Relaxed point defects in LaMgGeSi (I41/amd)

Each is one defect in a periodic cell, named by the atoms that it adds and removes. Nearby atoms may have rearranged, and its site needn't be the most stable one. Unless it was free, the lattice is the bulk crystal's, which may come from another functional.

One interstitial Cl atom (ClGe16La16Mg16Si16), relaxed in r2SCAN with the lattice free:
65
Lattice="-8.7403 0.0025 0.0017 -8.7378 -8.7378 0 -19.6651 -15.2862 18.6929" pbc="T T T"
Si -13.139 -5.489 0.517
Si -8.765 -5.489 0.517
Si -8.761 -1.12 0.514
Si -4.403 -1.122 0.511
La -15.322 -7.676 1.801
La -10.952 -7.675 1.801
La -10.953 -3.306 1.801
La -6.584 -3.307 1.797
Ge -17.508 -9.858 2.898
Ge -13.135 -9.86 2.897
Ge -13.134 -5.489 2.9
Ge -8.771 -5.49 2.899
Mg -21.876 -12.041 4.672
Mg -17.505 -12.043 4.673
Mg -15.322 -9.858 4.667
Mg -10.952 -9.859 4.668
Mg -17.507 -7.673 4.677
Mg -13.136 -7.675 4.675
Mg -10.953 -5.489 4.672
Mg -6.583 -5.49 4.667
Ge -17.507 -9.859 6.445
Ge -13.137 -9.862 6.442
Ge -13.138 -5.485 6.443
Ge -8.768 -5.489 6.444
La -19.693 -12.042 7.542
La -15.322 -12.043 7.54
La -15.325 -7.673 7.542
La -10.954 -7.675 7.545
Si -21.876 -14.228 8.826
Si -17.506 -14.232 8.83
Si -13.136 -9.856 8.824
Si -17.507 -9.849 8.829
Si -24.054 -14.213 9.835
Si -19.698 -14.216 9.834
Si -19.698 -9.866 9.834
Si -15.314 -9.866 9.833
La -26.244 -16.407 11.07
La -21.872 -16.409 11.105
La -21.876 -12.04 11.119
La -17.505 -12.039 11.103
Ge -28.439 -18.597 12.224
Ge -24.05 -18.598 12.222
Ge -24.051 -14.219 12.225
Ge -19.699 -14.216 12.223
Mg -26.244 -18.911 14.014
Mg -30.614 -18.685 14.02
Cl -26.246 -16.407 14.018
Mg -23.741 -16.407 14.019
Mg -20.009 -16.408 14.021
Mg -21.875 -14.129 14.018
Mg -17.506 -13.905 14.016
Mg -23.968 -12.037 14.018
Mg -19.786 -12.037 14.017
Ge -28.435 -18.6 15.812
Ge -24.052 -18.601 15.811
Ge -24.057 -14.212 15.811
Ge -19.696 -14.214 15.812
La -30.616 -20.775 16.917
La -26.245 -20.774 16.93
La -21.875 -16.407 16.932
La -26.246 -16.405 16.966
Si -32.789 -22.953 18.201
Si -28.44 -22.954 18.202
Si -28.442 -18.598 18.202
Si -24.052 -18.599 18.2
